Relaxed structures: Pm-3m SrTiO3(100) on Fd-3m MgIn2S4(100)

4 cells of SrTiO3(100) on 1 of MgIn2S4(100), with [001] along [011]; the film is strained by −2.5% and −2.5% in the plane and +1.8% along its normal. The learned potential PET-MAD placed the film on the substrate, for up to three pairs of terminations. DFT then relaxed up to 6 Å on each side of the interface, with the rest of the substrate held and the rest of the film rigid, and the same atoms of each slab alone.

The interface (14 In, 7 Mg, 60 O, 28 S, 20 Sr and 20 Ti atoms), relaxed in r2SCAN+rVV10:
149
Lattice="7.6116 0 0 0 7.6116 0 0 0 53.76" pbc="T T F"
S 5.643 0.516 6.868
S 2.024 3.241 7.316
In 3.841 1.773 7.64
Mg 6.57 0.063 9.006
In 1.961 3.844 9.757
S 3.935 5.583 9.759
S 7.596 5.63 10.013
S 7.507 2.088 10.12
S 3.897 1.944 10.175
In 5.653 3.881 10.373
Mg 3.842 7.392 11.414
S 1.859 3.844 12.502
In 0.074 1.936 12.704
In 0.106 5.737 12.697
S 1.84 0.024 12.784
S 5.902 3.853 12.848
S 5.882 7.595 12.779
Mg 3.806 3.806 14.055
S 0 1.8 15.328
S 0 5.811 15.328
In 1.903 0 15.4
In 5.709 0 15.4
S 3.806 1.8 15.473
S 3.806 5.811 15.473
Mg 0 3.806 16.746
S 2.006 0 18.019
S 5.606 0 18.019
In 3.806 1.903 18.091
In 3.806 5.709 18.091
S 2.006 3.806 18.164
S 5.606 3.806 18.164
Mg 0 0 19.437
S 7.575 2.087 20.649
S 3.787 5.611 20.691
S 3.804 2.046 20.752
In 1.861 3.873 20.787
In 5.687 3.875 20.826
S 7.567 5.683 20.961
Mg 3.9 7.569 22.083
In 7.589 1.883 23.145
S 1.739 3.802 23.351
S 1.868 0.177 23.493
S 5.81 3.798 23.47
In 0.003 5.877 23.635
S 5.78 0.186 23.671
Mg 3.737 2.496 24.1
S 0.381 5.862 26.139
S 3.173 2.04 26.357
In 1.844 0.088 26.586
O 1.81 0.009 28.69
O 5.618 0.053 29.153
Sr 3.746 1.944 29.209
Sr 7.541 2 29.203
O 1.788 3.878 29.184
O 5.63 3.855 29.161
Sr 3.699 5.717 29.201
Sr 7.5 5.774 29.152
Ti 5.622 0.05 31.023
O 7.551 0.323 31.034
O 2.066 1.924 31.049
Ti 1.806 3.863 31.042
Ti 5.623 3.86 31.044
O 3.683 7.394 31.036
O 5.363 1.951 31.145
O 7.519 3.584 31.149
O 3.712 4.124 31.129
O 1.54 5.792 31.063
O 5.882 5.763 31.13
Ti 1.811 0.05 31.24
O 5.617 0.048 33.112
O 1.81 0.055 33.079
Sr 3.742 2.001 33.139
Sr 7.47 1.98 33.139
O 1.813 3.858 33.117
O 5.612 3.863 33.132
Sr 3.76 5.735 33.139
Sr 7.489 5.716 33.14
Ti 1.81 0.053 35.092
O 3.713 0.053 35.092
Ti 5.616 0.053 35.092
O 7.519 0.053 35.092
O 1.81 1.956 35.092
O 5.616 1.956 35.092
Ti 1.81 3.858 35.092
O 3.713 3.858 35.092
Ti 5.616 3.858 35.092
O 7.519 3.858 35.092
O 1.81 5.761 35.092
O 5.616 5.761 35.092
O 1.81 0.053 37.078
O 5.616 0.053 37.078
Sr 3.713 1.956 37.078
Sr 7.519 1.956 37.078
O 1.81 3.858 37.078
O 5.616 3.858 37.078
Sr 3.713 5.761 37.078
Sr 7.519 5.761 37.078
Ti 1.81 0.053 39.064
O 3.713 0.053 39.064
Ti 5.616 0.053 39.064
O 7.519 0.053 39.064
O 1.81 1.956 39.064
O 5.616 1.956 39.064
Ti 1.81 3.858 39.064
O 3.713 3.858 39.064
Ti 5.616 3.858 39.064
O 7.519 3.858 39.064
O 1.81 5.761 39.064
O 5.616 5.761 39.064
O 1.81 0.053 41.05
O 5.616 0.053 41.05
Sr 3.713 1.956 41.05
Sr 7.519 1.956 41.05
O 1.81 3.858 41.05
O 5.616 3.858 41.05
Sr 3.713 5.761 41.05
Sr 7.519 5.761 41.05
Ti 1.802 0.05 43.003
Ti 5.608 0.05 43.003
O 3.717 0.056 43.024
O 7.523 0.056 43.024
O 1.819 1.957 43.024
O 5.625 1.957 43.024
Ti 1.802 3.855 43.003
O 3.717 3.862 43.024
Ti 5.608 3.855 43.003
O 7.523 3.862 43.024
O 1.819 5.763 43.024
O 5.625 5.763 43.024
O 1.813 0.052 44.999
O 5.619 0.052 44.999
O 1.813 3.858 44.999
O 5.619 3.858 44.999
Sr 3.711 1.954 45.089
Sr 7.517 1.954 45.089
Sr 3.711 5.76 45.089
Sr 7.517 5.76 45.089
Ti 1.804 0.054 46.865
Ti 5.61 0.054 46.865
Ti 1.804 3.859 46.865
Ti 5.61 3.859 46.865
O 3.721 0.051 46.974
O 7.527 0.051 46.974
O 1.821 1.954 46.978
O 5.627 1.954 46.978
O 3.721 3.857 46.974
O 7.527 3.857 46.974
O 1.821 5.76 46.978
O 5.627 5.76 46.978

The strained slab of Pm-3m SrTiO3(100) alone (60 O, 20 Sr and 20 Ti atoms), relaxed in r2SCAN+rVV10:
100
Lattice="7.6116 0 0 0 7.6116 0 0 0 32" pbc="T T F"
O 1.785 0.069 7.078
O 5.591 0.068 7.078
O 1.785 3.874 7.078
O 5.591 3.875 7.078
Sr 3.687 1.972 7.209
Sr 7.493 1.972 7.209
Sr 3.687 5.778 7.209
Sr 7.493 5.778 7.209
Ti 1.785 0.069 9.025
Ti 5.59 0.069 9.025
Ti 1.784 3.875 9.025
Ti 5.59 3.875 9.025
O 7.494 0.343 9.062
O 2.059 1.972 9.063
O 5.317 1.972 9.062
O 7.494 3.601 9.062
O 3.688 4.148 9.062
O 1.511 5.777 9.062
O 5.865 5.777 9.063
O 3.688 7.406 9.062
O 1.785 0.069 11.049
O 5.591 0.069 11.049
O 1.785 3.875 11.049
O 5.591 3.875 11.049
Sr 3.688 1.972 11.096
Sr 7.493 1.972 11.096
Sr 3.688 5.778 11.096
Sr 7.494 5.778 11.096
Ti 1.785 0.069 13.03
O 3.688 0.069 13.03
Ti 5.591 0.069 13.03
O 7.494 0.069 13.03
O 1.785 1.972 13.03
O 5.591 1.972 13.03
Ti 1.785 3.875 13.03
O 3.688 3.875 13.03
Ti 5.591 3.875 13.03
O 7.494 3.875 13.03
O 1.785 5.778 13.03
O 5.591 5.778 13.03
O 1.785 0.069 15.016
O 5.591 0.069 15.016
Sr 3.688 1.972 15.016
Sr 7.494 1.972 15.016
O 1.785 3.875 15.016
O 5.591 3.875 15.016
Sr 3.688 5.778 15.016
Sr 7.494 5.778 15.016
Ti 1.785 0.069 17.002
O 3.688 0.069 17.002
Ti 5.591 0.069 17.002
O 7.494 0.069 17.002
O 1.785 1.972 17.002
O 5.591 1.972 17.002
Ti 1.785 3.875 17.002
O 3.688 3.875 17.002
Ti 5.591 3.875 17.002
O 7.494 3.875 17.002
O 1.785 5.778 17.002
O 5.591 5.778 17.002
O 1.785 0.069 18.988
O 5.591 0.069 18.988
Sr 3.688 1.972 18.988
Sr 7.494 1.972 18.988
O 1.785 3.875 18.988
O 5.591 3.875 18.988
Sr 3.688 5.778 18.988
Sr 7.494 5.778 18.988
Ti 1.777 0.066 20.941
Ti 5.583 0.066 20.941
Ti 1.777 3.872 20.941
Ti 5.583 3.872 20.941
O 3.692 0.073 20.962
O 7.498 0.073 20.962
O 1.794 1.973 20.962
O 5.6 1.973 20.962
O 3.692 3.879 20.962
O 7.498 3.879 20.962
O 1.794 5.779 20.962
O 5.6 5.779 20.962
O 1.788 0.069 22.938
O 5.594 0.069 22.938
O 1.788 3.875 22.938
O 5.594 3.875 22.938
Sr 3.686 1.971 23.027
Sr 7.492 1.971 23.027
Sr 3.686 5.777 23.027
Sr 7.492 5.777 23.027
Ti 1.779 0.07 24.803
Ti 5.585 0.07 24.803
Ti 1.779 3.876 24.803
Ti 5.585 3.876 24.803
O 3.696 0.068 24.912
O 7.502 0.068 24.912
O 1.796 1.971 24.917
O 5.602 1.971 24.917
O 3.696 3.873 24.912
O 7.502 3.873 24.912
O 1.796 5.776 24.917
O 5.602 5.776 24.917

The interface (14 In, 7 Mg, 60 O, 28 S, 20 Sr and 20 Ti atoms), relaxed in r2SCAN+rVV10:
149
Lattice="7.6116 0 0 0 7.6116 0 0 0 53.76" pbc="T T F"
S 5.643 0.516 7.064
S 2.024 3.241 7.512
In 3.841 1.773 7.836
Mg 6.57 0.063 9.203
In 1.961 3.844 9.954
S 3.935 5.583 9.955
S 7.596 5.63 10.209
S 7.507 2.088 10.316
S 3.897 1.944 10.371
In 5.653 3.881 10.569
Mg 3.842 7.392 11.61
S 1.859 3.844 12.698
In 0.074 1.936 12.9
In 0.106 5.737 12.893
S 1.84 0.024 12.98
S 5.902 3.853 13.045
S 5.882 7.595 12.975
Mg 3.806 3.806 14.251
S 0 1.8 15.524
S 0 5.811 15.524
In 1.903 0 15.597
In 5.709 0 15.597
S 3.806 1.8 15.669
S 3.806 5.811 15.669
Mg 0 3.806 16.942
S 2.006 0 18.215
S 5.606 0 18.215
In 3.806 1.903 18.288
In 3.806 5.709 18.288
S 2.006 3.806 18.36
S 5.606 3.806 18.36
Mg 0 0 19.633
S 7.58 2.084 20.846
S 3.812 2.041 20.946
S 3.79 5.623 20.901
In 1.877 3.862 20.972
In 5.692 3.884 21.015
S 7.596 5.671 21.146
Mg 3.888 7.583 22.32
In 7.563 1.852 23.339
S 1.71 3.801 23.541
S 5.808 3.773 23.661
S 5.831 0.095 23.843
S 1.877 0.223 23.771
In 7.608 5.872 23.832
Mg 3.692 2.658 24.357
S 0.657 5.617 26.264
S 3.79 1.553 26.466
In 2.008 7.566 26.8
O 0.572 0.461 28.37
O 2.406 6.22 28.591
Ti 4.205 2.223 28.817
Ti 0.348 5.995 28.83
O 6.152 2.257 28.905
O 4.268 4.184 28.86
O 6.157 6.156 28.924
Ti 0.396 2.244 28.996
O 0.446 4.181 29.034
Ti 4.231 6.027 29.014
O 4.25 0.374 29.129
O 2.336 2.307 29.08
Sr 2.366 0.375 30.795
Sr 6.091 0.354 30.817
O 0.361 2.085 30.838
Sr 2.341 4.125 30.791
Sr 6.117 4.122 30.779
O 0.518 6.232 30.757
O 4.275 2.342 30.913
O 4.141 5.969 30.852
O 0.641 4.166 32.733
O 4.451 0.345 32.807
O 2.302 2.027 32.822
Ti 4.228 2.266 32.797
O 6.125 5.831 32.765
Ti 0.428 6.077 32.808
O 0.16 0.352 32.886
Ti 0.41 2.241 32.873
O 6.135 2.51 32.869
O 3.969 4.174 32.897
Ti 4.217 6.049 32.881
O 2.313 6.311 32.856
Sr 2.314 0.358 34.815
Sr 6.12 0.358 34.815
O 0.411 2.261 34.815
O 4.217 2.261 34.815
Sr 2.314 4.164 34.815
Sr 6.12 4.164 34.815
O 0.411 6.066 34.815
O 4.217 6.066 34.815
O 0.411 0.358 36.801
O 4.217 0.358 36.801
Ti 0.411 2.261 36.801
O 2.314 2.261 36.801
Ti 4.217 2.261 36.801
O 6.12 2.261 36.801
O 0.411 4.164 36.801
O 4.217 4.164 36.801
Ti 0.411 6.066 36.801
O 2.314 6.066 36.801
Ti 4.217 6.066 36.801
O 6.12 6.066 36.801
Sr 2.314 0.358 38.787
Sr 6.12 0.358 38.787
O 0.411 2.261 38.787
O 4.217 2.261 38.787
Sr 2.314 4.164 38.787
Sr 6.12 4.164 38.787
O 0.411 6.066 38.787
O 4.217 6.066 38.787
O 0.411 0.358 40.773
O 4.217 0.358 40.773
Ti 0.411 2.261 40.773
O 2.314 2.261 40.773
Ti 4.217 2.261 40.773
O 6.12 2.261 40.773
O 0.411 4.164 40.773
O 4.217 4.164 40.773
Ti 0.411 6.066 40.773
O 2.314 6.066 40.773
Ti 4.217 6.066 40.773
O 6.12 6.066 40.773
Sr 2.316 0.358 42.708
Sr 6.122 0.358 42.708
O 0.411 2.26 42.739
O 4.217 2.26 42.739
Sr 2.316 4.164 42.708
Sr 6.122 4.164 42.708
O 0.411 6.066 42.739
O 4.217 6.066 42.739
O 0.411 0.356 44.734
O 4.216 0.356 44.734
O 2.314 2.258 44.733
O 6.12 2.258 44.733
O 0.411 4.162 44.734
O 4.216 4.162 44.734
O 2.314 6.064 44.733
O 6.12 6.064 44.733
Ti 0.412 2.261 44.773
Ti 4.218 2.261 44.773
Ti 0.412 6.067 44.773
Ti 4.218 6.067 44.773
Sr 2.317 0.359 46.538
Sr 6.122 0.359 46.538
Sr 2.317 4.165 46.538
Sr 6.122 4.165 46.538
O 0.41 2.259 46.712
O 4.216 2.259 46.712
O 0.41 6.064 46.712
O 4.216 6.064 46.712

The strained slab of Pm-3m SrTiO3(100) alone (60 O, 20 Sr and 20 Ti atoms), relaxed in r2SCAN+rVV10:
100
Lattice="7.6116 0 0 0 7.6116 0 0 0 32" pbc="T T F"
O 0.441 0.36 7.093
O 4.185 0.36 7.094
O 6.119 2.232 7.095
O 2.313 2.294 7.095
O 0.379 4.166 7.094
O 4.246 4.166 7.093
O 2.313 6.038 7.095
O 6.119 6.099 7.095
Ti 0.414 2.263 7.19
Ti 4.22 2.264 7.19
Ti 0.414 6.069 7.19
Ti 4.22 6.069 7.19
Sr 2.316 0.36 8.946
Sr 6.121 0.36 8.946
Sr 2.315 4.166 8.947
Sr 6.122 4.166 8.947
O 0.41 2.263 9.062
O 4.216 2.264 9.062
O 0.41 6.069 9.062
O 4.216 6.069 9.062
O 0.138 0.361 11.046
O 4.481 0.361 11.045
O 2.311 1.996 11.045
O 6.117 2.533 11.046
O 0.676 4.167 11.045
O 3.944 4.167 11.046
O 6.117 5.802 11.046
O 2.311 6.338 11.045
Ti 0.415 2.261 11.061
Ti 4.222 2.263 11.062
Ti 0.416 6.069 11.061
Ti 4.221 6.067 11.061
Sr 2.313 0.36 13.026
Sr 6.119 0.36 13.026
O 0.41 2.263 13.026
O 4.216 2.263 13.026
Sr 2.313 4.166 13.026
Sr 6.119 4.166 13.026
O 0.41 6.069 13.026
O 4.216 6.069 13.026
O 0.41 0.36 15.012
O 4.216 0.36 15.012
Ti 0.41 2.263 15.012
O 2.313 2.263 15.012
Ti 4.216 2.263 15.012
O 6.119 2.263 15.012
O 0.41 4.166 15.012
O 4.216 4.166 15.012
Ti 0.41 6.069 15.012
O 2.313 6.069 15.012
Ti 4.216 6.069 15.012
O 6.119 6.069 15.012
Sr 2.313 0.36 16.998
Sr 6.119 0.36 16.998
O 0.41 2.263 16.998
O 4.216 2.263 16.998
Sr 2.313 4.166 16.998
Sr 6.119 4.166 16.998
O 0.41 6.069 16.998
O 4.216 6.069 16.998
O 0.41 0.36 18.984
O 4.216 0.36 18.984
Ti 0.41 2.263 18.984
O 2.313 2.263 18.984
Ti 4.216 2.263 18.984
O 6.119 2.263 18.984
O 0.41 4.166 18.984
O 4.216 4.166 18.984
Ti 0.41 6.069 18.984
O 2.313 6.069 18.984
Ti 4.216 6.069 18.984
O 6.119 6.069 18.984
Sr 2.315 0.361 20.919
Sr 6.121 0.361 20.919
Sr 2.315 4.166 20.919
Sr 6.121 4.166 20.919
O 0.41 2.262 20.951
O 4.216 2.262 20.951
O 0.41 6.068 20.951
O 4.216 6.068 20.951
O 0.41 0.359 22.945
O 4.215 0.359 22.945
O 2.313 2.261 22.945
O 6.119 2.261 22.945
O 0.41 4.165 22.945
O 4.215 4.165 22.945
O 2.313 6.067 22.945
O 6.119 6.067 22.945
Ti 0.411 2.264 22.985
Ti 4.217 2.264 22.985
Ti 0.411 6.069 22.985
Ti 4.217 6.069 22.985
Sr 2.316 0.361 24.75
Sr 6.121 0.361 24.75
Sr 2.316 4.167 24.75
Sr 6.121 4.167 24.75
O 0.409 2.261 24.924
O 4.215 2.261 24.924
O 0.409 6.067 24.924
O 4.215 6.067 24.924
